Relaxed structures from a DFT study of Cu(acac)2 adsorbed on hydroxylated α-Al2O3(0001), with 15.3 bridging OH per nm²

They can include metastable forms and reference structures, such as a clean host or a free molecule. Learned potentials proposed many of the starting structures, and made any amorphous part.

The free adsorbate (C10CuH14O4, net moment 1 μB), relaxed in r2SCAN+rVV10:
29
C10CuH14O4
Cu 0.001 0.003 -0.002
C 3.218 0.788 2.573
C 2.472 0.227 1.395
O 1.241 0.538 1.343
C 3.144 -0.57 0.463
C 2.528 -1.131 -0.66
C 3.333 -1.976 -1.607
O 1.305 -0.993 -0.973
H 4.266 0.499 2.577
H 3.138 1.876 2.56
H 2.741 0.445 3.492
H 4.195 -0.763 0.619
H 4.372 -2.069 -1.301
H 3.283 -1.538 -2.605
H 2.881 -2.967 -1.672
C -3.333 1.975 1.608
C -2.528 1.133 0.659
O -1.303 0.999 0.969
C -3.144 0.569 -0.463
C -2.472 -0.226 -1.396
C -3.218 -0.789 -2.572
O -1.24 -0.533 -1.347
H -3.277 1.539 2.606
H -2.886 2.969 1.67
H -4.374 2.062 1.306
H -4.197 0.758 -0.617
H -4.267 -0.501 -2.575
H -3.138 -1.877 -2.557
H -2.743 -0.448 -3.493

A slab (Al49C10CuH35O88, net moment 1 μB), relaxed in r2SCAN+rVV10 with the first 35 atoms held:
183
Lattice="12.5758 0 0 -6.2879 10.891 0 0 0 31" pbc="T T F"
Al 0.001 0 5
Al 8.085 1.556 5
Al 3.594 3.112 5
Al -0.897 4.668 5
Al 7.187 6.224 5
Al 2.696 7.78 5
Al -1.796 9.335 5
O 11.002 0.59 5.137
O 1.299 1.069 5.137
O 3.871 1.453 5.137
O 6.511 2.146 5.137
O 9.383 2.625 5.137
O -0.621 3.009 5.137
O 2.019 3.702 5.137
O 4.892 4.181 5.137
O 7.464 4.565 5.137
O -2.472 5.258 5.137
O 0.401 5.737 5.137
O 2.972 6.121 5.137
O 5.612 6.814 5.137
O -4.091 7.293 5.137
O -1.519 7.677 5.137
O 1.121 8.369 5.137
O 3.994 8.848 5.137
O 6.565 9.233 5.137
O -3.37 9.925 5.137
O -0.498 10.404 5.137
O 2.074 10.789 5.137
Al 5.391 1.038 6.002
Al 0.899 2.594 6.002
Al 8.984 4.149 6.002
Al 4.492 5.705 6.002
Al 0.001 7.261 6.002
Al -4.49 8.817 6.002
Al 3.594 10.373 6.002
Al 2.697 0.519 6.281
Al 10.78 2.076 6.282
Al 6.289 3.631 6.281
Al 1.798 5.186 6.28
Al -2.693 6.742 6.28
Al 5.389 8.299 6.281
Al 0.899 9.854 6.282
O 4.279 0.06 7.281
O 6.791 0.558 7.284
O 9.594 0.933 7.283
O -0.214 1.62 7.278
O 2.303 2.111 7.276
O 5.108 2.486 7.281
O 7.865 3.181 7.283
O 10.381 3.672 7.274
O 0.621 4.043 7.276
O 3.379 4.732 7.28
O 5.889 5.23 7.279
O 8.698 5.602 7.277
O -1.109 6.286 7.276
O 1.403 6.781 7.277
O 4.205 7.158 7.282
O 6.966 7.848 7.282
O -3.093 8.336 7.274
O -0.282 8.71 7.281
O 2.477 9.404 7.281
O 4.99 9.897 7.281
O -4.776 10.267 7.279
Al -0.001 0.003 8.15
Al -0.893 4.662 8.146
Al 7.187 6.226 8.148
Al 8.084 1.563 8.158
Al 3.597 3.109 8.152
Al 2.693 7.782 8.153
Al -1.795 9.327 8.151
Al 5.398 1.026 8.611
Al 0.903 2.592 8.611
Al 8.984 4.158 8.613
Al 4.489 5.705 8.61
Al 0.003 7.251 8.611
Al -4.497 8.819 8.607
Al 3.587 10.384 8.613
O -0.62 3.233 9.441
O 8.357 0.117 9.486
O 11.18 0.492 9.476
O 1.126 0.96 9.46
O 3.882 1.65 9.469
O 6.694 2.031 9.477
O 9.197 2.524 9.459
O 2.22 3.566 9.467
O 4.708 4.074 9.467
O 7.455 4.806 9.461
O -2.277 5.155 9.459
O 0.228 5.625 9.468
O 2.976 6.326 9.473
O 5.786 6.715 9.474
O 8.296 7.189 9.455
O -1.526 7.878 9.459
O 1.311 8.244 9.463
O 3.795 8.751 9.468
O 6.557 9.471 9.466
O -3.185 9.801 9.461
O -0.684 10.286 9.477
Al 2.707 0.491 10.387
Al 10.786 2.109 10.41
Al 6.295 3.654 10.379
Al 1.815 5.15 10.407
Al -2.696 6.725 10.393
Al 5.377 8.332 10.377
Al 0.9 9.839 10.39
Al -0.004 0.053 10.717
Al 8.099 1.585 10.729
Al 3.6 3.069 10.724
Al -0.888 4.676 10.71
Al 7.175 6.28 10.716
Al 2.682 7.75 10.724
Al -1.824 9.301 10.724
O 0.642 4.178 11.542
O 8.701 5.766 11.549
O -0.266 8.899 11.546
O 6.902 0.501 11.628
O -0.403 1.564 11.607
O 2.484 1.953 11.62
O 5.152 2.785 11.633
O 7.674 3.139 11.586
O -2.051 3.595 11.554
H 8.435 3.745 11.605
O 3.185 4.591 11.632
O 5.987 5.204 11.614
O 1.561 6.636 11.606
H -0.527 6.817 11.598
O 4.234 7.476 11.635
O 6.771 7.824 11.595
O -2.956 8.191 11.581
H 7.521 8.444 11.591
O 2.259 9.294 11.621
H 3.109 9.754 11.619
O 5.07 9.874 11.597
O -4.775 10.42 11.57
O -2.233 10.809 11.648
H 4.896 0.388 11.679
O 9.614 1.236 11.653
H 0.317 2.214 11.657
H 4.032 5.055 11.662
O -1.277 6.197 11.656
H 10.051 0.411 11.888
H 5.59 1.963 11.874
H 4.651 6.648 11.893
H 6.298 4.816 12.439
H 5.34 9.487 12.435
H 7.238 0.205 12.479
H 2.881 1.684 12.452
H -1.859 3.353 12.465
H 0.719 4.356 12.488
H 8.866 5.963 12.471
H 1.889 6.413 12.482
H -2.767 7.994 12.506
H -0.141 8.793 12.493
H -4.621 10.7 12.473
H 8.916 2.311 13.787
H 2.955 4.029 13.918
H 7.149 7.901 13.881
H 1.967 9.481 13.864
Cu -1.181 6.034 14.063
O 0.427 4.972 14.235
O -0.176 7.691 14.193
O -2.134 4.376 14.27
O -2.796 7.082 14.26
C 9.227 4.235 14.615
C 8.761 2.817 14.745
C 1.543 5.379 14.704
C 8.648 6.644 14.671
C 1.004 7.794 14.66
C 1.522 9.191 14.824
C 2.579 4.316 14.907
C 8.338 5.295 14.861
C 7.585 7.683 14.864
H 7.71 2.751 15.022
C 1.852 6.717 14.961
H 0.701 9.87 15.054
H 7.337 5.049 15.188
H -4.547 8.598 15.255
H 2.119 3.439 15.363
H 2.831 6.945 15.356
H 9.376 2.307 15.49
H 3.413 4.665 15.513
H 6.791 7.334 15.523
H 2.293 9.255 15.591

A slab (Al49C10CuH35O88, net moment 1 μB), relaxed in r2SCAN+rVV10 with the first 35 atoms held:
183
Lattice="12.5758 0 0 -6.2879 10.891 0 0 0 31" pbc="T T F"
Al 0.001 0 5
Al 8.085 1.556 5
Al 3.594 3.112 5
Al -0.897 4.668 5
Al 7.187 6.224 5
Al 2.696 7.78 5
Al -1.796 9.335 5
O 11.002 0.59 5.137
O 1.299 1.069 5.137
O 3.871 1.453 5.137
O 6.511 2.146 5.137
O 9.383 2.625 5.137
O -0.621 3.009 5.137
O 2.019 3.702 5.137
O 4.892 4.181 5.137
O 7.464 4.565 5.137
O -2.472 5.258 5.137
O 0.401 5.737 5.137
O 2.972 6.121 5.137
O 5.612 6.814 5.137
O -4.091 7.293 5.137
O -1.519 7.677 5.137
O 1.121 8.369 5.137
O 3.994 8.848 5.137
O 6.565 9.233 5.137
O -3.37 9.925 5.137
O -0.498 10.404 5.137
O 2.074 10.789 5.137
Al 5.391 1.038 6.002
Al 0.899 2.594 6.002
Al 8.984 4.149 6.002
Al 4.492 5.705 6.002
Al 0.001 7.261 6.002
Al -4.49 8.817 6.002
Al 3.594 10.373 6.002
Al 2.696 0.519 6.281
Al 10.78 2.074 6.281
Al 6.289 3.631 6.281
Al 1.797 5.187 6.28
Al -2.694 6.743 6.281
Al 5.391 8.299 6.281
Al 0.899 9.854 6.28
O 4.275 0.066 7.28
O 6.788 0.558 7.277
O 9.597 0.934 7.28
O -0.216 1.622 7.282
O 2.298 2.114 7.28
O 5.105 2.488 7.279
O 7.869 3.178 7.281
O 10.383 3.67 7.279
O 0.615 4.045 7.279
O 3.377 4.733 7.28
O 5.891 5.226 7.279
O 8.7 5.6 7.279
O -1.114 6.288 7.279
O 1.4 6.782 7.278
O 4.208 7.156 7.279
O 6.969 7.845 7.28
O -3.093 8.34 7.279
O -0.282 8.712 7.277
O 2.479 9.401 7.28
O 4.992 9.895 7.278
O -4.774 10.268 7.28
Al -0.896 4.666 8.149
Al 7.188 6.224 8.149
Al 2.696 7.779 8.15
Al -1.794 9.336 8.149
Al 8.084 1.554 8.152
Al 3.594 3.11 8.151
Al -6.288 10.889 8.153
Al 5.388 1.036 8.613
Al 0.897 2.591 8.613
Al 8.98 4.147 8.61
Al 4.489 5.704 8.61
Al 0 7.265 8.609
Al -4.491 8.823 8.613
Al 3.589 10.376 8.613
O 8.358 0.12 9.464
O 11.187 0.477 9.469
O 1.109 0.959 9.466
O 3.868 1.667 9.473
O 6.697 2.039 9.46
O 9.199 2.52 9.469
O -0.619 3.235 9.467
O 2.202 3.593 9.466
O 4.703 4.073 9.464
O 7.462 4.787 9.467
O -2.29 5.144 9.467
O 0.215 5.636 9.467
O 2.974 6.344 9.467
O 5.793 6.698 9.472
O 8.295 7.185 9.46
O -1.525 7.896 9.452
O 1.309 8.255 9.467
O 3.811 8.744 9.464
O 6.562 9.453 9.463
O -3.182 9.821 9.474
O -0.686 10.295 9.465
Al 2.686 0.517 10.408
Al 10.783 2.074 10.387
Al 6.285 3.624 10.384
Al 1.798 5.186 10.382
Al -2.698 6.742 10.377
Al 5.391 8.298 10.382
Al 0.902 9.85 10.409
Al 12.558 0.022 10.728
Al 8.066 1.568 10.723
Al 3.57 3.119 10.722
Al -0.922 4.691 10.719
Al 7.165 6.237 10.719
Al 2.676 7.804 10.718
Al -1.805 9.345 10.714
O -0.268 8.866 11.549
O 6.919 0.451 11.567
H 4.848 0.61 11.606
O 9.61 1.098 11.562
O -0.423 1.546 11.629
O 2.429 2.002 11.58
O 5.115 2.659 11.565
O 7.67 3.101 11.625
O -2.041 3.559 11.618
H 8.425 3.716 11.629
O 0.617 4.228 11.584
O 3.181 4.653 11.624
O 6.038 5.112 11.614
H 3.944 5.258 11.637
O 8.706 5.772 11.575
O -1.324 6.219 11.618
O 1.567 6.663 11.628
H -0.589 6.856 11.616
O 4.216 7.33 11.58
O 6.777 7.771 11.615
O -2.957 8.232 11.578
H 7.533 8.386 11.595
O 2.276 9.316 11.627
O 5.148 9.778 11.617
O -4.765 10.441 11.569
H 0.342 2.146 11.652
H 3.01 9.951 11.659
O -2.184 10.87 11.669
H -1.622 3.25 12.425
H 6.423 4.807 12.439
H 2.031 6.365 12.415
H -2.65 7.951 12.443
H 5.555 9.511 12.444
H 7.052 0.255 12.498
H 9.795 1.295 12.478
H 2.649 1.776 12.492
H 5.249 2.913 12.482
H 0.731 4.566 12.473
H 8.889 6.052 12.473
H 4.339 7.667 12.468
H -0.137 9.031 12.488
H -4.586 10.552 12.508
H 7.994 2.558 13.813
H 2.739 4.166 13.755
H 6.829 7.901 13.821
H 0.075 6.796 13.886
Cu -2.037 10.719 14.076
O 5.983 0.661 14.273
O 3.321 1.508 14.263
O -1.074 9.059 14.254
O -3.754 9.855 14.28
C 6.199 1.855 14.645
C 3.837 2.613 14.636
C -1.564 7.933 14.591
C -3.942 8.646 14.62
C 7.64 2.238 14.801
C 2.882 3.759 14.766
C -0.562 6.831 14.771
C -2.928 7.686 14.786
C 7.205 8.227 14.801
C 5.204 2.824 14.854
H -1.036 5.862 14.918
H 8.221 1.375 15.123
H 1.922 3.401 15.138
H -3.221 6.691 15.094
H 6.611 9.076 15.139
H 5.515 3.803 15.193
H 3.272 4.549 15.406
H 7.771 3.065 15.499
H 7.111 7.397 15.501
H 0.071 7.067 15.631
